Relaxed structures: amorphous Ge50Si27B23 oxide

A learned potential made each cell by melting and quenching, and DFT then relaxed it at 0 K.

A cell of the glass, with its volume free (B8Ge17O64Si9), relaxed in r2SCAN+rVV10:
98
Lattice="10.9955 0 0 0 10.9955 0 0 0 10.9955" pbc="T T T"
B 10.264 5.413 0.107
O 3.932 1.512 0.639
O 10.182 4.126 0.631
O 9.539 6.417 0.642
Ge 0.511 2.983 0.731
O 2.058 3.745 0.846
O 7.398 10.69 0.807
O 4.997 3.642 1.061
Si 5.157 5.258 1.12
B 4.96 2.274 1.197
O 1.813 10.193 1.167
Ge 3.226 0.195 1.593
O 3.725 5.863 1.618
O 10.345 8.783 1.602
Si 9.378 7.487 1.845
O 5.937 1.684 1.927
O 7.813 7.87 1.926
O 6.333 5.958 2.005
O 4.448 10.018 1.96
Si 7.219 0.708 2.07
O 8.59 1.571 2.123
Ge 2.417 4.863 2.159
B 6.661 7.261 2.335
O 0.044 2.437 2.403
Ge 0.71 9.53 2.396
O 0.925 5.702 2.452
O 7.811 3.964 2.863
O 2.69 1.148 2.976
O 5.773 7.95 3.119
Ge 9.221 2.896 3.18
O 9.781 6.829 3.257
Ge 5.499 9.664 3.303
O 6.879 10.734 3.328
O 0.163 10.871 3.416
Ge 1.049 1.38 3.477
O 1.559 8.47 3.488
O 2.724 3.964 3.615
Si 10.854 5.709 3.712
O 10.167 4.271 3.963
O 5.347 4.389 4.07
Si 6.972 4.523 4.145
O 9.462 1.792 4.599
O 7.433 6.042 4.564
O 4.696 9.868 4.822
Ge 3.892 3.907 4.907
O 1.24 2.194 4.977
O 0.598 6.314 5.04
Ge 1.403 7.88 5.137
O 8.857 10.431 5.088
B 9.524 0.598 5.285
O 7.43 3.41 5.254
B 6.858 6.986 5.387
O 4.058 2.329 5.628
O 3.061 7.666 5.578
O 7.514 8.177 5.658
O 5.646 6.64 5.915
O 3.222 4.854 6.218
O 0.598 9.053 6.165
Si 8.062 9.595 6.245
O 10.353 0.667 6.409
Ge 0.289 2.173 6.442
Ge 5.123 10.255 6.474
Ge 8.487 3.544 6.6
O 10.247 3.551 6.733
Ge 4.346 7.464 6.735
O 6.831 10.607 6.658
O 3.644 0.026 7.002
Ge 3.316 1.716 7.119
O 7.928 5.087 7.2
O 5.016 8.853 7.499
O 9.079 9.34 7.505
O 1.652 2.132 7.555
O 7.833 2.338 7.673
Si 2.832 5.316 7.73
Ge 10.832 9.335 7.728
O 1.292 5.747 7.784
O 9.755 6.407 7.832
B 8.483 6.021 8.017
O 3.766 6.581 8.102
O 4.381 2.178 8.435
O 5.566 4.201 8.381
B 4.401 3.528 8.623
Si 0.147 6.478 8.647
O 0.457 10.729 8.629
O 3.194 4.168 8.81
O 0.415 8.065 8.813
O 7.646 6.454 9.023
Si 8.202 2.423 9.243
O 9.834 2.228 9.307
Ge 6.608 5.092 9.454
Ge 10.629 0.727 9.788
O 7.776 3.838 9.93
O 7.52 1.185 10.017
O 0.068 5.622 10.018
O 9.39 10.734 10.533
O 5.51 5.742 10.619
B 8.108 0.184 10.752
O 0.784 1.474 10.896

A cell of the glass, with its volume free (B8Ge17O64Si9), relaxed in r2SCAN+rVV10:
98
Lattice="11.5408 0 0 0 11.5408 0 0 0 11.5408" pbc="T T T"
O 5.802 1.729 0.17
O 0.091 10.587 0.195
Si 10.043 10.908 0.236
Ge 2.011 3.119 0.256
Ge 4.683 6.81 0.433
B 4.687 2.272 0.719
O 9.851 0.875 0.782
O 0.834 2.003 0.831
O 5.069 5.19 0.951
Ge 9.474 4.612 1.17
O 10.944 5.568 1.181
O 9.229 9.998 1.289
O 2.321 4.362 1.444
Ge 8.897 8.318 1.483
O 1.232 7.442 1.659
Ge 10.909 1.846 1.76
O 4.706 2.794 1.99
O 4.456 7.61 1.951
O 9.916 3.214 2.103
Ge 3.971 4.385 2.071
O 8.133 5.319 2.062
Si 11.441 6.7 2.241
O 7.394 8.131 2.324
O 10.196 7.729 2.473
O 4.068 9.759 2.814
B 4.261 8.433 3.004
O 2.343 11.301 2.964
O 11.434 1.25 3.323
O 3.709 5.102 3.612
B 3.383 10.655 3.585
O 0.171 6.109 3.731
B 7.341 8.094 3.704
Ge 7.936 5.31 3.813
Ge 1.5 0.972 3.926
O 2.695 2.26 3.971
O 4.241 7.92 4.294
O 7.213 9.302 4.337
O 6.757 4.162 4.366
O 7.381 6.896 4.363
O 9.472 4.868 4.508
Ge 3.922 6.312 4.861
O 3.695 10.87 4.916
B 3.225 2.953 5.044
Si 10.729 5.774 4.998
O 4.583 3.009 5.224
O 1.328 0.295 5.539
B 7.65 9.757 5.549
Si 5.727 4.088 5.632
O 10.074 7.094 5.634
O 2.46 6.393 5.814
O 7.61 11.106 5.788
O 2.356 3.505 5.932
O 5.114 5.583 5.9
O 0.023 4.975 6.123
Si 2.651 11.09 6.149
Ge 1.71 4.987 6.544
O 8.123 8.867 6.482
O 10.985 9.506 6.509
O 2.296 9.603 6.712
Ge 9.717 8.32 6.797
B 7.922 0.225 6.951
O 7.917 1.588 6.969
O 6.442 3.692 7.016
O 3.252 0.443 7.335
Ge 0.842 9.114 7.496
Si 7.411 2.788 7.932
O 0.879 7.37 7.86
O 8.233 11.075 8.079
O 1.8 4.874 8.283
O 8.629 3.686 8.505
O 9.821 7.866 8.496
O 2.938 2.805 8.668
Ge 3.169 1.099 8.95
O 0.533 9.934 8.995
B 2.084 3.797 9.085
Ge 11.211 6.924 9.083
O 6.615 2.221 9.22
O 10.503 5.347 9.214
O 7.839 6.01 9.412
O 7.501 8.98 9.466
O 4.662 0.525 9.591
Si 8.99 4.848 9.567
Si 8.047 10.497 9.556
O 1.902 0.52 10.017
Si 6.024 1.108 10.229
O 1.475 3.835 10.311
Ge 7.509 7.467 10.308
O 9.474 10.637 10.295
O 7.012 11.397 10.402
Ge 1.275 10.493 10.464
O 0.28 7.403 10.64
O 5.882 7.47 10.937
O 8.985 4.248 11.085
O 3.133 6.702 11.148
O 2.378 9.305 11.135
O 3.542 2.309 11.475
O 8.794 7.445 11.514
Ge 1.754 7.702 11.536

A cell of the glass, with its volume free (B8Ge17O66Si10), relaxed in r2SCAN+rVV10:
101
Lattice="11.2972 0 0 0 11.2972 0 0 0 11.2972" pbc="T T T"
Ge 6.775 4.387 0.022
O 3.084 4.003 0.084
O 3.639 6.754 0.206
Si 11.201 8.268 0.332
O 9.789 9.038 0.254
Ge 9.606 3.58 0.394
O 1.122 9.314 0.53
Si 8.53 10.019 0.51
O 4.616 1.29 0.732
O 7.907 3.266 0.783
O 10.385 5.063 0.802
Ge 3.925 5.225 1.017
Ge 10.448 0.748 1.063
O 7.34 9.105 1.093
O 5.65 4.971 1.198
O 10.478 2.447 1.389
O 8.994 11.188 1.556
O 11.133 7.334 1.673
O 2.94 10.859 1.785
Si 1.493 10.171 1.86
O 0.428 0.089 2.014
Si 10.54 5.9 2.145
B 6.466 9.326 2.113
Ge 3.766 1.055 2.265
O 5.553 8.367 2.494
O 3.341 5.22 2.639
O 2.762 2.444 2.694
O 6.079 2.393 2.686
O 6.566 10.504 2.806
O 9.113 5.998 2.919
B 7.271 2.37 2.969
O 1.394 9.138 3.106
O 0.307 5.238 3.156
O 8.472 2.23 3.487
B 5.903 7.597 3.566
Ge 3.121 3.84 3.709
O 4.365 0.615 3.855
O 7.248 7.586 3.887
Si 8.729 7.012 4.13
O 9.855 8.186 4.081
B 1.102 5.596 4.207
Ge 0.309 8.363 4.217
O 4.936 6.932 4.261
Ge 5.812 11.073 4.277
O 9.923 11.292 4.558
O 1.923 4.626 4.741
O 1.071 6.873 4.747
O 4.442 3.402 4.76
Ge 8.662 1.181 4.925
O 7.06 0.572 5.21
O 0.297 9.676 5.401
O 5.289 9.825 5.373
B 10.795 10.804 5.493
O 6.662 4.652 5.641
O 8.73 6.28 5.59
Si 5.191 4.035 6.035
Ge 4.758 6.895 6.005
O 9.106 2.19 6.238
Si 7.421 5.85 6.452
O 4.3 5.306 6.574
O 6.402 7.126 6.617
O 3.669 8.106 6.613
O 10.919 0.022 6.751
Ge 4.439 9.673 6.881
O 5.476 2.913 7.169
O 3.29 10.881 7.389
B 9.642 2.012 7.498
O 0.036 8.127 7.522
O 10.701 2.841 7.777
Ge 0.055 9.884 7.766
O 7.726 5.393 7.98
O 5.598 9.594 8.187
O 10.78 5.445 8.341
O 9.028 1.193 8.424
B 2.635 10.867 8.624
O 1.411 10.307 8.737
Ge 10.666 7.121 8.794
O 9.999 10.05 8.843
Ge 5.122 2.812 8.867
O 3.414 3.174 8.914
Si 10.909 3.939 8.941
O 8.995 7.585 9.048
O 2.818 5.779 9.448
Ge 7.685 6.498 9.357
Si 9.404 0.076 9.535
O 5.626 1.252 9.458
O 3.618 8.025 9.519
O 1.037 3.804 9.679
Ge 5.22 8.742 9.667
O 3.111 0.107 9.785
O 5.922 4.039 9.833
Si 2.582 4.206 9.845
O 6.242 7.353 9.828
O 9.72 3.552 9.973
B 3.335 6.837 10.156
O 0.206 7.383 10.313
O 8.146 10.795 10.415
Ge 4.653 0.305 10.581
O 10.509 0.662 10.6
O 7.946 5.604 10.833
O 5.269 9.988 10.913

A cell of the glass, with its volume free (B8Ge18O66Si9), relaxed in r2SCAN+rVV10:
101
Lattice="11.6177 0 0 0 11.6177 0 0 0 11.6177" pbc="T T T"
O 4.279 4.532 0.02
B 5.473 9.691 0.144
Ge 8.453 5.162 0.154
O 7.056 6.24 0.184
O 2.262 9.13 0.174
O 9.804 6.167 0.594
O 10.091 8.89 0.754
O 0.489 7.263 0.919
Si 11.027 10.212 0.91
O 1.927 5.228 1.172
O 4.312 6.997 1.171
O 8.476 3.808 1.264
Si 10.536 7.417 1.293
O 11.358 3.519 1.401
B 1.922 9.306 1.527
O 5.184 9.425 1.457
O 3.305 0.288 1.561
Ge 4.598 5.318 1.574
O 0.729 9.881 1.837
O 10.219 11.31 1.77
O 2.451 2.731 1.907
Ge 1.261 3.979 2.175
Si 4.29 8.292 2.167
Ge 9.841 3.5 2.292
O 6.008 4.65 2.446
O 2.796 8.88 2.475
Si 2.485 1.262 2.584
O 0.947 0.891 2.902
O 10.333 7.411 2.89
Ge 10.851 0.626 3.098
O 9.758 1.978 3.124
O 3.701 4.938 3.116
O 4.96 7.822 3.53
O 9.879 4.662 3.596
O 0.894 4.335 3.847
Si 5.101 4.407 3.83
O 3.326 1.27 3.967
O 5.061 2.894 4.372
Si 10.263 7.485 4.5
B 4.429 1.7 4.641
Si 11.135 4.74 4.635
O 10.67 0.015 4.698
O 5.543 5.438 5.009
O 8.714 7.332 5.013
O 10.868 8.885 5.04
O 11.164 6.284 5.128
Ge 5.028 7.115 5.091
O 4.938 0.916 5.654
Ge 10.152 10.333 5.698
O 8.411 10.053 5.756
O 10.943 3.731 5.872
O 6.121 8.219 5.874
O 3.552 7.34 6.003
Ge 7.821 8.421 6.055
O 3.216 10.384 6.755
Ge 3.998 0.308 6.998
O 10.129 1.388 7.177
O 2.698 1.472 7.199
O 1.03 8.711 7.202
Ge 10.169 3.126 7.301
O 10.756 10.734 7.306
O 2.11 3.696 7.448
B 3.77 7.208 7.365
O 8.52 3.652 7.474
B 10.869 0.408 7.774
B 2.973 2.689 7.77
O 4.508 6.131 7.774
O 7.843 8.144 7.787
Si 2.394 9.411 7.772
O 10.089 7.546 7.906
O 0.961 6.054 8.025
Ge 0.177 7.586 8.243
O 3.337 8.165 8.225
O 5.008 0.463 8.431
O 6.521 5.205 8.46
O 4.057 2.909 8.591
Ge 1.04 4.417 8.601
B 5.565 6.146 8.642
B 8.888 7.741 8.554
O 11.07 3.713 8.673
O 0.07 0.714 8.828
Ge 7.553 3.905 8.904
O 2.028 10.218 9.119
Si 5.117 1.865 9.29
O 6.611 2.486 9.261
O 5.645 7.147 9.561
O 8.626 7.512 9.884
O 0.246 8.126 9.905
Ge 0.988 11.345 9.933
O 1.694 3.964 10.174
O 8.608 4.393 10.208
O 2.533 6.578 10.484
Ge 6.99 7.544 10.589
O 2.171 0.715 10.733
O 4.728 1.623 10.853
O 4.717 10.572 11.041
Ge 1.417 7.738 11.13
O 11.426 10.748 11.06
Ge 2.631 4.985 11.206
O 6.585 9.12 11.176
Ge 3.718 0.331 11.47

A cell of the glass, with its volume free (B8Ge17O64Si9), relaxed in r2SCAN+rVV10:
98
Lattice="11.1935 0 0 0 11.1935 0 0 0 11.1935" pbc="T T T"
Si 0.876 3.696 0.338
O 10.173 6.699 0.731
O 4.092 7.08 0.791
O 0.062 9.408 0.912
O 1.492 0.454 1.044
Ge 9.838 8.399 0.969
Si 11.16 11.032 0.982
O 7.263 3.551 1.106
O 1.775 4.775 1.201
O 11.158 2.898 1.415
O 10.307 0.193 2.298
B 1.654 5.273 2.486
Ge 3.696 7.363 2.463
O 9.073 8.562 2.495
O 8.42 1.533 2.745
Ge 7.787 3.173 2.713
O 3.051 8.964 2.753
B 9.739 1.249 2.939
O 2.213 2.585 2.993
O 9.127 4.309 2.958
O 2.46 6.249 2.992
Ge 0.506 3.015 3.089
O 0.681 4.764 3.348
O 5.244 7.076 3.259
O 6.262 3.14 3.547
O 3.313 0.202 3.769
O 10.497 1.998 3.833
B 6.131 7.953 3.84
Si 8.956 8.071 4.021
Si 2.624 9.93 3.986
O 7.408 7.551 4.148
O 1.013 10.018 4.142
O 5.77 9.234 4.152
Ge 2.915 1.791 4.376
O 9.866 6.761 4.351
Ge 9.477 5.079 4.498
O 9.494 9.308 4.954
O 4.082 2.754 5.208
Ge 5.715 3.352 5.185
O 7.889 4.755 5.178
O 1.503 1.841 5.406
O 3.276 9.414 5.412
O 10.567 4.177 5.514
Ge 11.114 9.722 5.499
Ge 4.995 9.722 5.627
O 5.451 0.195 5.755
O 5.681 5.017 5.774
B 6.971 5.482 5.887
O 0.505 8.226 6.205
O 6.627 2.425 6.383
O 11.149 11.086 6.602
O 7.402 6.434 6.775
Si 6.359 0.911 6.903
Ge 1.034 1.264 6.98
O 5.548 8.757 6.965
O 7.729 0.086 7.139
Ge 10.645 3.928 7.238
B 1.385 8.273 7.235
O 10.941 2.254 7.674
O 1 4.587 7.701
O 2.052 7.156 7.652
O 2.632 1.316 7.791
O 1.583 9.447 7.901
O 9.217 4.602 8.003
B 8.519 10.976 8.219
O 5.497 0.835 8.276
Ge 7.834 5.691 8.317
O 8.916 9.665 8.417
O 6.262 4.994 8.642
O 4.576 3.342 8.739
Ge 1.269 5.98 8.677
Ge 5.171 8.832 8.663
Ge 4.052 1.655 8.821
O 3.914 10.004 8.98
O 8.789 0.781 9.102
B 5.842 3.766 9.076
O 10.925 6.714 9.192
O 8.342 7.125 9.23
O 4.656 7.288 9.276
Si 2.336 9.74 9.29
Si 8.155 8.729 9.501
O 6.615 9.224 9.531
O 6.693 3.009 9.842
O 1.63 11.087 9.817
O 2.439 5.709 9.958
B 9.422 1.131 10.259
O 2.238 8.506 10.344
O 8.466 4.933 10.405
Ge 10.039 5.803 10.432
Ge 3.345 7.132 10.422
O 3.74 1.175 10.503
O 11.147 4.449 10.454
O 1.652 2.575 10.656
O 9.075 2.332 10.816
Si 7.902 3.429 10.836
O 10.375 0.368 10.854
Si 2.151 1.043 10.862
O 8.709 8.989 10.989

A cell of the glass, with its volume free (B8Ge17O66Si10), relaxed in r2SCAN+rVV10:
101
Lattice="11.5467 0 0 0 11.5467 0 0 0 11.5467" pbc="T T T"
O 9.943 0.925 0.06
O 8.942 7.304 0.344
O 0.028 3.169 0.396
Si 1.354 7.034 0.469
Ge 10.201 8.474 0.758
O 7.613 10.896 0.849
O 5.851 5.053 0.9
O 1.786 5.516 0.865
O 2.61 7.983 0.859
O 3.209 0.686 1.014
Ge 10.946 1.736 1.207
O 0.042 7.561 1.297
Ge 1.022 4.111 1.5
O 0.774 0.812 1.83
O 4.753 7.5 1.765
B 3.407 7.62 1.919
O 9.644 9.668 1.918
O 2.263 3.027 2.089
Si 2.289 1.382 2.155
Si 8.094 10.16 2.22
Ge 5.641 6.087 2.287
O 7.279 8.792 2.526
O 10.074 2.147 2.661
O 11.447 4.662 2.705
O 7.138 6.51 3.063
O 2.824 7.256 3.1
B 7.547 7.773 3.393
O 7.79 11.174 3.442
O 4.746 5.157 3.466
O 2.961 1.027 3.593
B 1.654 7.63 3.672
B 10.612 1.781 3.874
O 1.418 8.978 3.87
O 0.751 6.713 4.113
Si 11.45 5.349 4.161
O 0.288 2.192 4.332
O 10.369 8.743 4.391
O 9.884 5.667 4.534
O 9.923 0.839 4.562
O 7.173 4.21 4.637
O 8.157 7.916 4.613
O 4.795 2.668 4.715
Ge 5.427 4.283 4.807
Si 3.478 1.747 4.974
B 1.05 3.079 5.043
Si 0.266 9.24 4.968
O 0.636 4.372 5.23
B 9.387 8.159 5.161
Ge 7.51 11.239 5.172
Ge 8.652 4.764 5.395
O 2.269 2.693 5.518
O 5.978 10.46 5.537
O 0.107 10.762 5.517
O 9.534 3.286 5.735
O 7.46 1.314 5.893
O 8.929 10.485 5.92
Si 10.249 11.467 5.868
O 3.869 0.671 6.12
O 4.941 5.139 6.253
O 0.627 8.375 6.282
O 9.647 7.774 6.456
Ge 8.805 2.069 6.765
O 8.23 5.485 6.938
Ge 4.967 11.073 6.858
O 10.12 0.944 7.136
Si 10.959 8.182 7.324
O 3.85 9.972 7.633
Si 4.825 5.253 7.85
O 10.693 9.651 8.036
O 6.249 11.432 8.035
O 8.263 2.873 8.229
O 3.535 4.406 8.426
Ge 7.851 4.577 8.39
O 4.745 6.796 8.36
O 11.426 7.134 8.467
O 6.132 4.668 8.637
O 5.092 2.198 8.687
O 1.876 8.379 8.685
O 8.765 8.129 9.15
B 0.981 7.509 9.218
Ge 3.146 9.474 9.159
Ge 5.967 0.895 9.438
Ge 9.697 9.576 9.46
Ge 3.888 3.126 9.56
O 8.649 10.93 9.683
O 8.577 5.332 9.796
Si 4.989 7.194 9.938
O 2.649 1.975 10.044
O 2.321 10.7 10.124
O 4.307 8.635 10.152
Ge 8.215 6.969 10.326
O 6.521 7.278 10.421
O 4.863 0.027 10.483
O 7.247 1.458 10.503
O 1.071 6.981 10.455
Ge 3.213 0.486 10.837
O 4.329 5.99 10.817
O 10.717 9.36 10.876
O 4.574 3.642 11.092
Ge 8.385 0.304 11.153
B 4.916 4.915 11.447
